Relaxed surfaces of Zr2Cu2Si3 (Cmcm)

Miller indices refer to the conventional cell with roughly a = 3.9 Å, b = 17.0 Å, c = 6.6 Å. A slab's termination, or an adsorbate's site, needn't be the most stable one. Unless it was free, the lattice is the bulk crystal's, which may come from another functional.

A (112) slab (16 Cu, 24 Si and 16 Zr atoms), relaxed in r2SCAN:
56
Lattice="8.679 0 0 -1.7108 9.9534 0 0 0 23.9231" pbc="T T F"
Si 7.215 3.744 7.663
Cu 4.193 8.146 7.665
Si 5.045 0.306 7.885
Si -0.353 9.09 7.927
Cu 5.184 2.642 8.009
Zr 5.256 5.456 8.159
Si 6.414 7.899 8.211
Cu 2.77 4.169 8.31
Zr 7.782 0.852 8.353
Si 0.619 3.258 8.485
Zr -0.099 6.105 8.559
Zr 2.613 1.385 8.739
Si 2.752 6.471 8.739
Cu 1.758 8.596 8.718
Cu 5.186 1.264 10.105
Si 4.198 3.393 10.071
Si 6.36 6.591 10.29
Zr 4.433 8.533 10.282
Si 0.635 1.925 10.553
Zr 7.016 3.752 10.576
Cu 4.231 5.708 10.728
Zr -0.886 9.014 10.802
Cu 1.969 7.224 10.92
Si 7.26 0.982 11.005
Zr 1.651 4.387 10.977
Si 1.969 9.583 11.052
Si -0.198 6.36 11.218
Cu 2.793 1.784 11.51
Cu 4.176 3.889 12.413
Si 5.455 9.266 12.705
Zr 5.317 1.286 12.947
Si -0.291 4.691 12.919
Si 3.289 6.043 12.871
Cu 3.289 8.402 13.003
Zr 6.143 6.612 13.121
Cu 1.027 9.918 13.195
Zr -0.048 1.92 13.347
Si 6.333 3.748 13.37
Zr 0.824 7.094 13.641
Si -1.103 9.035 13.633
Cu 1.782 4.408 13.819
Si 2.771 2.28 13.852
Zr 4.356 4.288 15.184
Cu 3.499 7.03 15.205
Si 2.506 9.156 15.184
Si 6.349 2.415 15.438
Zr 5.356 9.521 15.364
Cu 4.199 1.504 15.613
Zr -0.814 4.821 15.57
Si -1.156 7.727 15.712
Zr 1.712 0.217 15.764
Cu 1.784 3.031 15.915
Si 1.924 5.367 16.038
Si 5.61 6.536 15.996
Si -0.247 1.929 16.26
Cu 1.064 7.48 16.258

A (112) slab with H added as an adsorbate (16 Cu, 1 H, 24 Si and 16 Zr atoms), relaxed in r2SCAN with the first 28 atoms held:
57
Lattice="8.679 0 0 -1.7108 9.9534 0 0 0 23.9231" pbc="T T F"
Si 7.215 3.744 6.413
Cu 4.193 8.146 6.415
Si 5.045 0.306 6.635
Si -0.353 9.09 6.677
Cu 5.184 2.642 6.759
Zr 5.256 5.456 6.909
Si 6.414 7.899 6.961
Zr 7.782 0.852 7.103
Cu 2.77 4.169 7.06
Si 0.619 3.258 7.235
Zr -0.099 6.105 7.309
Zr 2.613 1.385 7.489
Si 2.752 6.471 7.489
Cu 1.758 8.596 7.468
Si 4.198 3.393 8.821
Cu 5.186 1.264 8.855
Si 6.36 6.591 9.04
Zr 4.433 8.533 9.032
Si 0.635 1.925 9.303
Zr 7.016 3.752 9.326
Cu 4.231 5.708 9.478
Zr -0.886 9.014 9.552
Zr 1.651 4.387 9.727
Cu 1.969 7.224 9.67
Si 7.26 0.982 9.755
Si 1.969 9.583 9.802
Si -0.198 6.36 9.968
Cu 2.793 1.784 10.26
Cu 4.187 3.887 11.165
Si 5.459 9.261 11.45
Si 3.289 6.031 11.619
Zr 5.313 1.283 11.668
Si -0.287 4.684 11.667
Cu 3.29 8.388 11.726
Zr 6.137 6.603 11.863
Cu 1.021 9.931 11.964
Zr -0.058 1.909 12.097
Si 6.339 3.737 12.128
Zr 0.832 7.09 12.444
Si -1.092 9.057 12.362
Si 2.774 2.287 12.592
Cu 1.78 4.415 12.581
Zr 4.341 4.256 13.946
Cu 3.475 7.004 13.95
Si 2.502 9.132 13.856
Zr 5.353 9.471 14.108
Si 6.356 2.364 14.168
Cu 4.188 1.47 14.33
Zr -0.819 4.778 14.325
Si -1.187 7.642 14.309
Zr 1.75 0.085 14.65
Cu 1.762 2.98 14.627
Si 1.906 5.356 14.812
Si 5.583 6.509 14.757
Si -0.246 1.869 15.03
Cu 1.012 7.491 15.16
H 0.621 8.748 16.157

A (112) slab with H added as an adsorbate (16 Cu, 1 H, 24 Si and 16 Zr atoms), relaxed in r2SCAN with the first 28 atoms held:
57
Lattice="8.679 0 0 -1.7108 9.9534 0 0 0 23.9231" pbc="T T F"
Si 7.215 3.744 6.413
Cu 4.193 8.146 6.415
Si 5.045 0.306 6.635
Si -0.353 9.09 6.677
Cu 5.184 2.642 6.759
Zr 5.256 5.456 6.909
Si 6.414 7.899 6.961
Zr 7.782 0.852 7.103
Cu 2.77 4.169 7.06
Si 0.619 3.258 7.235
Zr -0.099 6.105 7.309
Zr 2.613 1.385 7.489
Si 2.752 6.471 7.489
Cu 1.758 8.596 7.468
Si 4.198 3.393 8.821
Cu 5.186 1.264 8.855
Si 6.36 6.591 9.04
Zr 4.433 8.533 9.032
Si 0.635 1.925 9.303
Zr 7.016 3.752 9.326
Cu 4.231 5.708 9.478
Zr -0.886 9.014 9.552
Zr 1.651 4.387 9.727
Cu 1.969 7.224 9.67
Si 7.26 0.982 9.755
Si 1.969 9.583 9.802
Si -0.198 6.36 9.968
Cu 2.793 1.784 10.26
Cu 4.195 3.905 11.144
Si 5.454 9.273 11.455
Si 3.289 6.054 11.614
Zr 5.299 1.289 11.721
Si -0.292 4.697 11.671
Cu 3.285 8.41 11.74
Zr 6.138 6.619 11.865
Cu 1.009 9.931 11.945
Zr -0.043 1.921 12.104
Si 6.337 3.747 12.116
Zr 0.825 7.099 12.392
Si -1.105 9.046 12.38
Si 2.773 2.329 12.529
Cu 1.771 4.426 12.601
Zr 4.372 4.336 13.89
Si 2.493 9.167 13.906
Cu 3.49 7.053 13.955
Zr 5.355 9.517 14.112
Si 6.328 2.423 14.19
Zr -0.826 4.832 14.319
Cu 4.167 1.527 14.366
Zr 1.701 0.214 14.545
Si -1.151 7.724 14.451
Cu 1.762 3.038 14.705
Si 1.934 5.383 14.806
Si 5.603 6.563 14.751
Si -0.287 1.921 15.018
Cu 1.063 7.489 15.016
H 2.842 1.831 15.421

A (112) slab with H added as an adsorbate (16 Cu, 1 H, 24 Si and 16 Zr atoms), relaxed in r2SCAN with the first 28 atoms held:
57
Lattice="8.679 0 0 -1.7108 9.9534 0 0 0 23.9231" pbc="T T F"
Si 7.215 3.744 6.413
Cu 4.193 8.146 6.415
Si 5.045 0.306 6.635
Si -0.353 9.09 6.677
Cu 5.184 2.642 6.759
Zr 5.256 5.456 6.909
Si 6.414 7.899 6.961
Zr 7.782 0.852 7.103
Cu 2.77 4.169 7.06
Si 0.619 3.258 7.235
Zr -0.099 6.105 7.309
Zr 2.613 1.385 7.489
Si 2.752 6.471 7.489
Cu 1.758 8.596 7.468
Si 4.198 3.393 8.821
Cu 5.186 1.264 8.855
Si 6.36 6.591 9.04
Zr 4.433 8.533 9.032
Si 0.635 1.925 9.303
Zr 7.016 3.752 9.326
Cu 4.231 5.708 9.478
Zr -0.886 9.014 9.552
Zr 1.651 4.387 9.727
Cu 1.969 7.224 9.67
Si 7.26 0.982 9.755
Si 1.969 9.583 9.802
Si -0.198 6.36 9.968
Cu 2.793 1.784 10.26
Cu 4.167 3.877 11.162
Si 5.447 9.26 11.455
Si 3.294 6.042 11.616
Zr 5.324 1.298 11.692
Si -0.276 4.684 11.663
Cu 3.27 8.413 11.73
Zr 6.156 6.604 11.841
Cu 1.023 9.916 11.95
Zr -0.044 1.923 12.095
Si 6.337 3.772 12.134
Zr 0.807 7.094 12.38
Si -1.115 9.038 12.384
Si 2.78 2.278 12.599
Cu 1.795 4.416 12.579
Zr 4.368 4.281 13.94
Cu 3.553 7.013 13.863
Si 2.513 9.127 13.94
Zr 5.351 9.557 14.102
Si 6.364 2.415 14.194
Zr -0.778 4.831 14.327
Cu 4.212 1.483 14.357
Si -1.159 7.681 14.423
Zr 1.722 0.203 14.512
Cu 1.793 3.027 14.654
Si 1.974 5.368 14.816
Si -0.231 1.926 15.015
Si 5.569 6.545 15.001
Cu 1.068 7.454 14.997
H 5.354 7.038 16.409
